Relaxed point defects in InO3Li3 (R-3)

Each is one defect in a periodic cell, named by the atoms that it adds and removes. Nearby atoms may have rearranged, and its site needn't be the most stable one. Unless it was free, the lattice is the bulk crystal's, which may come from another functional.

One interstitial H atom (HIn12Li36O36, charge +1), loosely relaxed in r2SCAN:
85
Lattice="2.8106 8.1134 -5.1358 8.4317 1.6227 5.1358 8.4317 -1.6227 -5.1358" pbc="T T T"
Li 9.609 6.404 -8.44
Li 12.088 5.115 -8.301
H 13.899 6.46 -8.138
Li 7.661 6.592 -7.056
Li 10.307 4.547 -6.996
O 6.612 5.034 -6.461
O 9.438 6.374 -6.456
O 9.109 3.178 -6.446
O 12.122 4.929 -6.385
O 14.985 6.422 -6.332
Li 13.803 7.744 -5.447
In 13.982 4.87 -5.189
In 11.202 6.471 -5.204
In 8.42 1.577 -5.121
In 8.427 4.834 -5.143
In 5.62 6.442 -5.145
In 16.817 6.455 -5.138
Li 8.004 8.098 -4.805
O 7.451 6.367 -3.948
O 13.034 6.423 -3.914
O 10.366 8.151 -3.86
O 7.366 0.138 -3.816
O 10.23 1.399 -3.817
O 7.701 3.263 -3.825
O 13.313 3.28 -3.826
O 10.158 5.037 -3.829
O 15.741 5.016 -3.829
O 4.543 5.057 -3.835
O 18.611 6.276 -3.812
O 4.863 8.121 -3.774
O 16.05 8.121 -3.849
Li 6.488 1.875 -3.307
Li 12.145 1.87 -3.275
Li 3.995 3.167 -3.331
Li 9.633 3.178 -3.31
Li 15.226 3.178 -3.292
Li 6.349 4.649 -3.306
Li 17.545 4.647 -3.302
Li 11.949 4.678 -3.309
Li 14.926 6.679 -3.255
Li 9.346 6.683 -3.212
Li 12.296 8.041 -3.24
Li 9.211 -0.222 -3.136
Li 12.847 -0.095 -2.047
Li 7.359 6.463 -2.038
Li 7.231 0.104 -1.877
Li 4.725 1.419 -1.917
Li 10.308 1.427 -1.908
Li 2.065 3.447 -1.869
Li 13.304 3.425 -1.85
Li 7.701 3.475 -1.866
Li 4.379 4.917 -1.872
Li 13.142 6.238 -1.88
Li 15.996 1.357 -1.831
Li 9.993 4.939 -1.819
Li 15.628 4.901 -1.829
Li 10.437 8.315 -1.82
O 3.873 3.085 -1.355
O 6.324 4.887 -1.377
O 14.75 -0.043 -1.316
O 12.193 1.701 -1.308
O 1.049 1.791 -1.292
O 6.604 1.81 -1.314
O 15.1 3.034 -1.297
O 9.483 3.083 -1.312
O 11.951 4.838 -1.329
O 9.428 6.7 -1.304
O 12.294 7.974 -1.296
O 3.637 -0.022 -1.204
O 9.19 0.034 -1.204
In 5.635 3.308 -0.055
In 8.396 1.648 0.022
In 14.018 1.572 -0.02
In 2.825 1.677 -0.005
In 11.23 3.225 -0.03
In 11.21 6.506 0.008
O 4.634 1.773 1.17
O 10.18 1.733 1.314
O 13.012 3.027 1.282
O 7.424 3.078 1.312
O 10.516 4.881 1.296
Li 11.984 1.447 1.884
Li 6.386 1.54 1.9
Li 9.317 3.505 1.858
Li 10.059 1.689 3.291

One interstitial H atom (HIn12Li36O36, charge -1), loosely relaxed in r2SCAN:
85
Lattice="2.8106 8.1134 -5.1358 8.4317 1.6227 5.1358 8.4317 -1.6227 -5.1358" pbc="T T T"
H 11.255 6.474 -9.581
Li 9.792 6.384 -8.54
Li 10.353 4.557 -7.026
Li 7.744 6.648 -7.034
Li 13.368 6.659 -7.029
O 12.276 5.071 -6.475
O 9.525 6.301 -6.467
O 9.137 3.191 -6.415
O 6.664 5.06 -6.448
O 15.155 6.294 -6.418
In 11.256 6.481 -5.174
In 8.413 1.615 -5.119
In 8.454 4.865 -5.135
In 14.051 4.86 -5.132
In 5.657 6.486 -5.142
In 16.875 6.458 -5.123
O 7.254 0.375 -3.779
O 10.219 1.402 -3.835
O 7.713 3.317 -3.809
O 13.316 3.265 -3.829
O 4.564 5.035 -3.843
O 10.207 5.021 -3.839
O 15.751 4.993 -3.807
O 18.524 6.064 -3.779
O 7.476 6.273 -3.819
O 13.034 6.281 -3.836
O 5.162 8.116 -3.787
O 10.523 8.135 -3.821
O 16.153 8.125 -3.834
Li 9.092 -0.328 -3.408
Li 3.641 6.878 -3.408
Li 12.118 1.875 -3.28
Li 6.441 1.983 -3.286
Li 15.227 3.134 -3.259
Li 3.979 3.153 -3.28
Li 9.633 3.156 -3.293
Li 17.539 4.56 -3.275
Li 6.379 4.707 -3.283
Li 11.994 4.682 -3.286
Li 9.356 6.735 -3.273
Li 14.932 6.741 -3.284
Li 6.955 8.028 -3.281
Li 12.434 8.007 -3.272
Li 7.222 0.106 -1.889
Li 4.743 1.349 -1.86
Li 10.328 1.318 -1.897
Li 7.702 3.432 -1.851
Li 13.304 3.408 -1.852
Li 10.067 4.933 -1.863
Li 4.429 4.979 -1.901
Li 12.855 0.071 -1.841
Li 16.014 1.322 -1.792
Li 2.075 3.425 -1.838
Li 15.66 4.933 -1.84
Li 7.581 6.213 -1.847
Li 13.187 6.208 -1.843
Li 10.524 8.317 -1.804
O 3.546 -0.039 -1.331
O 9.144 -0.044 -1.332
O 14.733 -0.041 -1.319
O 1.049 1.848 -1.319
O 6.639 1.842 -1.294
O 12.248 1.806 -1.313
O 3.885 3.08 -1.316
O 9.497 3.057 -1.32
O 15.107 3.059 -1.315
O 6.348 4.841 -1.315
O 11.971 4.817 -1.318
O 9.472 6.671 -1.325
O 12.347 7.884 -1.324
In 2.831 1.613 0.014
In 8.428 1.605 0.01
In 14.048 1.621 0.023
In 5.62 3.25 -0.008
In 11.231 3.219 -0.016
In 11.243 6.471 0.017
O 4.595 1.825 1.304
O 10.161 1.757 1.315
O 7.432 3.042 1.325
O 12.985 3.047 1.309
O 10.519 4.838 1.302
Li 11.963 1.425 1.861
Li 6.376 1.457 1.873
Li 9.322 3.472 1.875
Li 10.019 1.679 3.331
